Relaxed point defects in Ti3N2 (Immm)

Each is one defect in a periodic cell, named by the atoms that it adds and removes. Nearby atoms may have rearranged, and its site needn't be the most stable one. Unless it was free, the lattice is the bulk crystal's, which may come from another functional.

Cu in place of one Ti atom (CuN32Ti47), relaxed in r2SCAN:
80
Lattice="6.0381 0 -8.2597 6.0381 0 8.2597 -6.0381 -9.0967 0" pbc="T T T"
Ti 0 -9.063 -6.195
N 1.571 -7.678 -6.195
Ti 2.975 -6.249 -6.195
Ti 3.017 -2.908 -6.195
N 4.525 -1.489 -6.195
Ti -1.467 -7.416 -4.169
Ti 1.467 -7.416 -4.169
N 0 -6.021 -4.096
N 3 -6.04 -4.139
Ti 1.493 -4.557 -4.089
Ti 4.521 -4.559 -4.106
N 3.015 -3.076 -4.128
N 6.038 -3.074 -4.136
Ti 4.529 -1.675 -4.138
Ti 7.547 -1.675 -4.138
N -1.508 -7.624 -2.074
N 1.508 -7.624 -2.074
N 4.53 -7.624 -2.056
Ti 3.019 -6.236 -2.065
Ti 6.038 -6.226 -2.105
Ti 0 -2.881 -2.053
Ti 3.019 -2.881 -2.065
Ti 6.038 -2.881 -2.077
N 1.511 -1.482 -2.06
N 4.527 -1.482 -2.07
N 7.549 -1.482 -2.07
Ti 3.019 -0.003 -2.065
Ti 6.038 -0.001 -2.085
Ti 9.057 -0.003 -2.065
Ti 0 -6.226 -2.025
Ti -4.571 -7.416 0.04
Ti -1.52 -7.438 0.003
Ti 1.52 -7.438 0.003
Ti 4.571 -7.416 0.04
N -3.038 -6.04 0.009
N 0 -6.039 0.016
N 3.038 -6.04 0.009
N 6.038 -6.021 -0.034
Ti -1.517 -4.559 -0.023
Ti 1.517 -4.559 -0.023
Ti 4.545 -4.557 -0.04
Ti 7.531 -4.557 -0.04
N 0 -3.074 0.006
N 3.023 -3.076 -0.002
N 6.038 -3.064 -0.009
N 9.053 -3.076 -0.002
Ti 1.509 -1.675 0.009
Ti 4.526 -1.67 -0.005
Ti 7.55 -1.67 -0.005
Ti 10.567 -1.675 0.009
N 4.467 -7.678 2.065
N -1.508 -7.62 2.065
N 1.508 -7.62 2.065
Ti 0 -6.227 2.065
Ti 3.063 -6.249 2.065
Cu 6.038 -5.519 2.065
Ti 0 -2.904 2.065
Ti 3.021 -2.908 2.065
Ti 6.038 -2.872 2.065
N 1.513 -1.489 2.065
N 4.535 -1.506 2.065
N 7.542 -1.506 2.065
Ti 3.053 -0.039 2.065
Ti 6.038 -0.01 2.065
Ti 9.023 -0.039 2.065
Ti -1.52 -7.438 4.127
Ti 1.52 -7.438 4.127
N 0 -6.039 4.114
N 3.038 -6.04 4.12
N 3.023 -3.076 4.132
N 6.038 -3.064 4.138
Ti 4.526 -1.67 4.135
Ti 7.55 -1.67 4.135
Ti 1.517 -4.559 4.153
Ti 4.545 -4.557 4.17
N 1.508 -7.624 6.204
Ti 3.019 -6.236 6.195
Ti 3.019 -2.881 6.195
N 4.527 -1.482 6.2
Ti 6.038 -0.001 6.215

Cu in place of one N atom (CuN31Ti48), relaxed in r2SCAN:
80
Lattice="6.0381 0 -8.2597 6.0381 0 8.2597 -6.0381 -9.0967 0" pbc="T T T"
N 1.52 -7.621 -6.177
Ti 3.01 -6.207 -6.205
Ti 3.037 -2.866 -6.187
N 4.54 -1.472 -6.182
Ti 0.003 -9.09 -6.105
Ti 4.528 -4.546 -4.159
Ti -1.521 -7.434 -4.102
Ti 1.527 -7.434 -4.102
N 3.022 -6.017 -4.128
Ti 1.517 -4.546 -4.093
N 3.022 -3.077 -4.129
N 6.041 -3.077 -4.128
Ti 4.538 -1.674 -4.121
Ti 7.545 -1.674 -4.121
N 0.003 -6.023 -4.045
Ti 6.042 -6.267 -2.227
Ti 3.03 -0.002 -2.16
Ti 9.052 -0.002 -2.161
N -1.499 -7.624 -2.058
N 1.505 -7.624 -2.058
N 4.525 -7.621 -2.079
Ti 3.032 -6.209 -2.052
Ti 0.003 -2.865 -2.061
Ti 3.007 -2.864 -2.072
N 1.504 -1.472 -2.076
N 4.541 -1.495 -2.065
N 7.542 -1.495 -2.066
Ti 6.041 -0.015 -2.116
Ti 0.003 -6.219 -2.038
Ti 6.041 -2.933 -2.046
Ti -4.379 -7.59 0.002
Ti 4.384 -7.59 0.002
Ti -1.497 -7.473 0.002
Ti 1.503 -7.473 0.002
N -2.975 -6.04 0.001
N 0.003 -6.04 0.002
N 2.982 -6.04 0.001
Cu 6.04 -5.908 0.004
Ti -1.472 -4.538 -0.002
Ti 1.478 -4.538 -0.002
Ti 4.332 -4.432 -0.003
Ti 7.75 -4.433 -0.003
N 0.003 -3.028 0.001
N 2.957 -2.996 0.001
N 6.04 -3.03 0
N 9.125 -2.997 0.001
Ti 1.5 -1.601 0.001
Ti 4.528 -1.629 0.001
Ti 7.555 -1.63 0.001
Ti 10.582 -1.601 0.001
Ti 0.003 -6.217 2.042
Ti 6.041 -2.936 2.047
N -1.499 -7.623 2.061
N 1.505 -7.623 2.061
N 4.525 -7.621 2.082
Ti 3.034 -6.207 2.054
Ti 0.003 -2.867 2.063
Ti 3.007 -2.866 2.073
N 1.505 -1.472 2.077
N 4.541 -1.496 2.066
N 7.542 -1.496 2.067
Ti 6.041 -0.015 2.119
Ti 6.042 -6.266 2.232
Ti 3.031 -0.002 2.163
Ti 9.051 -0.002 2.164
N 0.003 -6.022 4.049
Ti -1.521 -7.434 4.105
Ti 1.527 -7.434 4.105
N 3.022 -6.017 4.131
Ti 1.517 -4.546 4.1
N 3.022 -3.077 4.131
N 6.041 -3.077 4.13
Ti 4.538 -1.674 4.121
Ti 7.545 -1.674 4.121
Ti 4.527 -4.545 4.166
Ti 0.003 -9.089 6.108
N 1.52 -7.622 6.18
Ti 3.012 -6.209 6.208
Ti 3.037 -2.864 6.188
N 4.54 -1.472 6.184
